Relaxed structures from a DFT study of interstitial N at the (114)[1-10] symmetric tilt grain boundary in C11b MoSi2

They can include metastable forms and reference structures, such as a clean host or a free molecule. Learned potentials proposed many of the starting structures, and made any amorphous part.

A slab (Mo48NSi96, net moment 1.9 μB), relaxed in r2SCAN with the first 24 atoms held:
145
Lattice="6.792 -5.9819 0 6.792 5.9819 0 0 0 35.92" pbc="T T F"
Si 2.052 0.13 16.226
Si 6.58 0.13 16.226
Si 11.108 0.13 16.226
Si 6.548 -2.53 16.537
Si 4.284 3.452 16.537
Si 8.812 3.452 16.537
Mo 6.553 -5.111 17.121
Mo 4.289 0.871 17.121
Mo 8.817 0.871 17.121
Si 4.532 -1.551 17.494
Si 9.06 -1.551 17.494
Si 6.796 4.431 17.494
Si 7.612 -3.339 18.455
Si 5.348 2.643 18.455
Si 9.876 2.643 18.455
Mo 2.321 -0.945 18.718
Mo 6.849 -0.945 18.718
Mo 11.377 -0.945 18.718
Si 2.659 1.523 19.21
Si 7.187 1.523 19.21
Si 11.715 1.523 19.21
Si 4.719 -1.729 19.872
Si 9.247 -1.729 19.872
Si 6.983 4.253 19.872
Si 4.021 -2.664 6.495
Si 8.549 -2.664 6.495
Si 6.287 3.319 6.495
Mo 2.046 0.941 6.883
Mo 6.574 0.941 6.883
Mo 11.102 0.941 6.883
Si 1.989 -1.564 7.261
Si 6.517 -1.564 7.262
Si 11.045 -1.565 7.262
Si 6.567 -4.231 7.659
Si 4.303 1.752 7.659
Si 8.831 1.751 7.659
Mo 4.311 -0.801 8.266
Mo 8.839 -0.801 8.267
Mo 6.575 5.181 8.267
Si 4.335 -3.384 8.798
Si 8.863 -3.384 8.798
Si 6.599 2.598 8.798
Si 2.05 0.057 9.235
Si 6.578 0.057 9.235
Si 11.106 0.057 9.235
Mo 6.578 -2.504 9.715
Mo 4.314 3.478 9.715
Mo 8.842 3.478 9.715
Si 6.58 -5.055 10.209
Si 4.316 0.927 10.209
Si 8.844 0.927 10.209
Si 4.318 -1.641 10.687
Si 8.846 -1.641 10.687
Si 6.582 4.341 10.687
Mo 2.05 1.774 11.224
Mo 6.578 1.774 11.224
Mo 11.106 1.774 11.224
Si 2.053 -0.785 11.707
Si 6.58 -0.785 11.707
Si 11.108 -0.785 11.707
Si 6.58 -3.359 12.182
Si 4.316 2.623 12.182
Si 8.844 2.623 12.182
Mo 4.315 0.063 12.678
Mo 8.843 0.063 12.678
Mo 13.371 0.063 12.678
Si 4.314 -2.508 13.21
Si 8.842 -2.508 13.21
Si 6.578 3.474 13.21
Si 2.051 0.905 13.679
Si 6.579 0.905 13.679
Si 11.107 0.905 13.679
Mo 2.054 -1.634 14.178
Mo 6.582 -1.634 14.178
Mo 11.11 -1.634 14.178
Si 6.581 -4.227 14.678
Si 4.317 1.755 14.678
Si 8.845 1.755 14.678
Si 4.311 -0.773 15.113
Si 8.839 -0.773 15.113
Si 6.575 5.209 15.113
Mo 4.327 -3.342 15.626
Mo 8.854 -3.341 15.626
Mo 6.59 2.64 15.626
Mo 7.045 -5.199 20.284
Mo 4.781 0.784 20.286
Mo 9.309 0.784 20.282
Si 6.971 -2.633 20.778
Si 4.707 3.348 20.782
Si 9.233 3.35 20.782
Si 2.487 -0.046 21.237
Si 7.016 -0.045 21.236
Si 11.544 -0.049 21.233
Mo 4.737 -3.474 21.729
Mo 9.266 -3.473 21.736
Mo 7.002 2.51 21.738
Si 4.744 -0.901 22.271
Si 9.272 -0.903 22.272
Si 7.009 5.082 22.28
Si 7.004 -4.332 22.712
Si 4.739 1.651 22.717
Si 9.267 1.651 22.711
Mo 2.484 -1.768 23.217
Mo 7.014 -1.771 23.208
Mo 11.542 -1.772 23.217
Si 2.479 0.791 23.744
Si 7.008 0.794 23.741
Si 11.536 0.78 23.724
Si 4.745 -2.632 24.185
Si 9.277 -2.623 24.203
Si 7.01 3.358 24.208
Mo 0.215 -0.053 24.698
Mo 4.746 -0.062 24.691
Mo 9.276 -0.054 24.686
Si 7.01 -3.484 25.208
Si 4.747 2.51 25.244
Si 9.277 2.518 25.23
Si 2.468 -0.887 25.712
Si 7.021 -0.905 25.682
Si 11.54 -0.907 25.711
Mo 11.534 1.639 26.178
Mo 2.482 1.656 26.213
Mo 7.017 1.653 26.21
Si 4.737 -1.792 26.638
Si 9.255 -1.775 26.693
Si 6.997 4.236 26.715
Si 4.769 0.764 27.136
Si 9.297 0.755 27.115
Si 7.014 -5.173 27.186
Mo 6.98 -2.628 27.599
Mo 9.284 3.361 27.638
Mo 4.729 3.338 27.652
Si 11.537 -0.114 28.24
Si 7.052 -0.048 28.23
Si 2.513 -0.088 28.265
Si 4.512 -3.618 28.597
Si 9.258 -3.394 28.706
Si 6.947 2.641 28.714
Mo 4.859 -1.002 28.982
Mo 9.294 -0.869 29.041
Mo 6.997 5.16 29.051
Si 8.953 1.511 29.435
N 5.877 -3.006 29.521
Si 4.578 1.373 29.481
Si 7.087 -4.314 29.6

A slab (Mo48NSi96, net moment 1.1 μB), relaxed in r2SCAN with the first 24 atoms held:
145
Lattice="6.792 -5.9819 0 6.792 5.9819 0 0 0 35.92" pbc="T T F"
Si 2.052 0.13 16.226
Si 6.58 0.13 16.226
Si 11.108 0.13 16.226
Si 6.548 -2.53 16.537
Si 4.284 3.452 16.537
Si 8.812 3.452 16.537
Mo 6.553 -5.111 17.121
Mo 4.289 0.871 17.121
Mo 8.817 0.871 17.121
Si 4.532 -1.551 17.494
Si 9.06 -1.551 17.494
Si 6.796 4.431 17.494
Si 7.612 -3.339 18.455
Si 5.348 2.643 18.455
Si 9.876 2.643 18.455
Mo 2.321 -0.945 18.718
Mo 6.849 -0.945 18.718
Mo 11.377 -0.945 18.718
Si 2.659 1.523 19.21
Si 7.187 1.523 19.21
Si 11.715 1.523 19.21
Si 4.719 -1.729 19.872
Si 9.247 -1.729 19.872
Si 6.983 4.253 19.872
Si 4.09 -2.714 6.441
Si 8.842 -2.685 6.442
N 6.562 -5.311 6.538
Si 6.332 3.267 6.456
Mo 1.798 0.904 6.909
Mo 6.582 0.915 6.867
Mo 11.361 0.902 6.902
Si 6.561 -1.556 7.203
Si 2.046 -1.677 7.297
Si 11.049 -1.636 7.257
Si 4.296 1.733 7.588
Si 8.844 1.741 7.584
Si 6.59 -3.871 7.671
Mo 4.293 -0.806 8.249
Mo 8.854 -0.81 8.245
Mo 6.593 5.136 8.201
Si 4.323 -3.386 8.81
Si 8.842 -3.383 8.809
Si 6.601 2.578 8.773
Si 2.049 0.052 9.24
Si 6.574 0.053 9.226
Si 11.114 0.053 9.236
Mo 4.319 3.483 9.705
Mo 8.836 3.479 9.721
Mo 6.576 -2.483 9.767
Si 6.579 -5.057 10.221
Si 4.312 0.932 10.191
Si 8.848 0.932 10.192
Si 4.307 -1.63 10.687
Si 8.852 -1.632 10.687
Si 6.579 4.33 10.7
Mo 2.05 1.773 11.22
Mo 6.577 1.774 11.213
Mo 11.107 1.773 11.22
Si 2.05 -0.785 11.709
Si 6.58 -0.776 11.716
Si 11.109 -0.784 11.705
Si 6.58 -3.357 12.195
Si 4.316 2.621 12.18
Si 8.842 2.619 12.186
Mo 4.311 0.066 12.676
Mo 8.846 0.065 12.675
Mo 13.371 0.061 12.675
Si 4.312 -2.504 13.212
Si 8.843 -2.505 13.211
Si 6.578 3.474 13.21
Si 2.05 0.906 13.681
Si 6.578 0.907 13.678
Si 11.107 0.906 13.681
Mo 2.052 -1.634 14.178
Mo 6.581 -1.635 14.178
Mo 11.111 -1.634 14.176
Si 6.581 -4.228 14.681
Si 4.317 1.755 14.679
Si 8.845 1.754 14.68
Si 4.31 -0.772 15.112
Si 8.84 -0.772 15.112
Si 6.574 5.207 15.114
Mo 4.326 -3.342 15.625
Mo 8.854 -3.342 15.625
Mo 6.59 2.64 15.623
Mo 7.046 -5.198 20.284
Mo 4.782 0.784 20.284
Mo 9.31 0.784 20.284
Si 6.971 -2.632 20.782
Si 4.707 3.349 20.782
Si 9.236 3.349 20.782
Si 2.488 -0.047 21.236
Si 7.016 -0.047 21.236
Si 11.544 -0.047 21.236
Mo 4.739 -3.473 21.734
Mo 9.266 -3.473 21.734
Mo 7.002 2.509 21.734
Si 4.746 -0.902 22.273
Si 9.274 -0.902 22.273
Si 7.01 5.08 22.273
Si 7.003 -4.332 22.712
Si 4.739 1.65 22.712
Si 9.268 1.65 22.712
Mo 2.486 -1.769 23.214
Mo 7.014 -1.769 23.214
Mo 11.542 -1.769 23.214
Si 2.48 0.79 23.738
Si 7.008 0.79 23.738
Si 11.536 0.79 23.738
Si 4.748 -2.625 24.2
Si 9.276 -2.625 24.2
Si 7.012 3.357 24.2
Mo 0.217 -0.057 24.69
Mo 4.745 -0.057 24.69
Mo 9.273 -0.057 24.69
Si 7.013 -3.47 25.228
Si 4.749 2.512 25.228
Si 9.277 2.512 25.228
Si 2.482 -0.901 25.708
Si 7.01 -0.901 25.708
Si 11.538 -0.901 25.708
Mo 2.482 1.649 26.192
Mo 7.01 1.649 26.192
Mo 11.538 1.649 26.192
Si 4.745 -1.772 26.679
Si 9.273 -1.772 26.679
Si 7.009 4.21 26.679
Si 7.031 -5.211 27.121
Si 4.768 0.771 27.121
Si 9.295 0.771 27.121
Mo 7.006 -2.631 27.639
Mo 4.742 3.351 27.639
Mo 9.27 3.351 27.639
Si 2.47 -0.079 28.255
Si 6.998 -0.079 28.255
Si 11.526 -0.079 28.255
Si 4.682 -3.392 28.65
Si 9.21 -3.392 28.65
Si 6.946 2.589 28.65
Mo 4.743 -0.886 29.03
Mo 9.27 -0.885 29.031
Mo 7.007 5.096 29.031
Si 6.708 -4.49 29.422
Si 4.442 1.492 29.423
Si 8.973 1.492 29.422

A slab (Mo48NSi96, net moment 1.6 μB), relaxed in r2SCAN with the first 24 atoms held:
145
Lattice="6.792 -5.9819 0 6.792 5.9819 0 0 0 35.92" pbc="T T F"
Si 2.052 0.13 16.226
Si 6.58 0.13 16.226
Si 11.108 0.13 16.226
Si 6.548 -2.53 16.537
Si 4.284 3.452 16.537
Si 8.812 3.452 16.537
Mo 6.553 -5.111 17.121
Mo 4.289 0.871 17.121
Mo 8.817 0.871 17.121
Si 4.532 -1.551 17.494
Si 9.06 -1.551 17.494
Si 6.796 4.431 17.494
Si 7.612 -3.339 18.455
Si 5.348 2.643 18.455
Si 9.876 2.643 18.455
Mo 2.321 -0.945 18.718
Mo 6.849 -0.945 18.718
Mo 11.377 -0.945 18.718
Si 2.659 1.523 19.21
Si 7.187 1.523 19.21
Si 11.715 1.523 19.21
Si 4.719 -1.729 19.872
Si 9.247 -1.729 19.872
Si 6.983 4.253 19.872
Si 4.021 -2.664 6.495
Si 8.548 -2.664 6.495
Si 6.284 3.318 6.495
Mo 2.046 0.941 6.883
Mo 6.574 0.941 6.883
Mo 11.102 0.941 6.883
Si 1.989 -1.564 7.262
Si 6.517 -1.564 7.262
Si 11.045 -1.564 7.262
Si 6.567 -4.231 7.659
Si 4.303 1.751 7.659
Si 8.831 1.751 7.659
Mo 4.311 -0.801 8.266
Mo 8.839 -0.801 8.266
Mo 6.575 5.181 8.266
Si 4.335 -3.384 8.798
Si 8.863 -3.384 8.798
Si 6.599 2.598 8.798
Si 2.05 0.057 9.235
Si 6.578 0.057 9.235
Si 11.106 0.057 9.235
Mo 6.579 -2.504 9.714
Mo 4.315 3.478 9.714
Mo 8.843 3.478 9.714
Si 6.58 -5.055 10.209
Si 4.316 0.927 10.209
Si 8.844 0.927 10.209
Si 4.318 -1.641 10.687
Si 8.846 -1.641 10.687
Si 6.582 4.341 10.687
Mo 2.05 1.774 11.224
Mo 6.578 1.774 11.224
Mo 11.106 1.774 11.224
Si 2.053 -0.785 11.707
Si 6.581 -0.785 11.707
Si 11.109 -0.785 11.707
Si 6.58 -3.359 12.182
Si 4.316 2.623 12.182
Si 8.844 2.623 12.182
Mo 4.315 0.063 12.678
Mo 8.843 0.063 12.678
Mo 13.371 0.063 12.678
Si 4.314 -2.508 13.21
Si 8.842 -2.508 13.21
Si 6.578 3.474 13.21
Si 2.051 0.905 13.679
Si 6.579 0.905 13.679
Si 11.107 0.905 13.679
Mo 2.054 -1.634 14.178
Mo 6.582 -1.634 14.178
Mo 11.11 -1.634 14.178
Si 6.581 -4.227 14.678
Si 4.317 1.755 14.678
Si 8.845 1.755 14.678
Si 4.311 -0.773 15.113
Si 8.839 -0.773 15.113
Si 6.575 5.209 15.113
Mo 4.327 -3.341 15.626
Mo 8.854 -3.341 15.626
Mo 6.591 2.64 15.626
Mo 7.045 -5.198 20.282
Mo 4.782 0.784 20.279
Mo 9.31 0.783 20.282
Si 6.97 -2.633 20.782
Si 4.707 3.348 20.782
Si 9.236 3.349 20.783
Si 2.488 -0.048 21.236
Si 7.015 -0.048 21.236
Si 11.544 -0.046 21.239
Mo 4.738 -3.474 21.734
Mo 9.265 -3.474 21.732
Mo 7.003 2.508 21.732
Si 4.745 -0.901 22.276
Si 9.274 -0.903 22.273
Si 7.009 5.079 22.273
Si 7.003 -4.333 22.713
Si 4.739 1.648 22.713
Si 9.267 1.648 22.714
Mo 2.484 -1.772 23.21
Mo 7.015 -1.772 23.21
Mo 11.541 -1.77 23.213
Si 2.48 0.784 23.733
Si 7.007 0.786 23.738
Si 11.535 0.793 23.744
Si 4.747 -2.625 24.206
Si 9.276 -2.627 24.198
Si 7.012 3.354 24.199
Mo 0.217 -0.06 24.688
Mo 4.745 -0.057 24.68
Mo 9.274 -0.062 24.687
Si 7.009 -3.468 25.23
Si 4.751 2.501 25.228
Si 9.275 2.511 25.23
Si 2.491 -0.9 25.713
Si 7.001 -0.9 25.709
Si 11.538 -0.903 25.709
Mo 2.487 1.646 26.186
Mo 7.007 1.643 26.188
Mo 11.537 1.646 26.199
Si 4.735 -1.766 26.684
Si 9.276 -1.786 26.679
Si 7.01 4.203 26.676
Si 7.04 -5.219 27.115
Si 9.308 0.759 27.117
Si 4.757 0.782 27.173
Mo 6.998 -2.639 27.636
Mo 4.751 3.341 27.637
Mo 9.262 3.338 27.636
Si 2.471 -0.085 28.222
Si 7.004 -0.102 28.201
Si 11.515 -0.118 28.232
Si 9.145 -3.432 28.653
Si 4.657 -3.297 28.726
Si 6.953 2.6 28.655
Mo 9.263 -0.912 29.028
Mo 7.014 5.092 29.027
Mo 4.751 -0.79 29.125
Si 6.563 -4.514 29.392
Si 8.919 1.458 29.402
Si 4.366 1.661 29.515
N 4.732 0.388 30.584
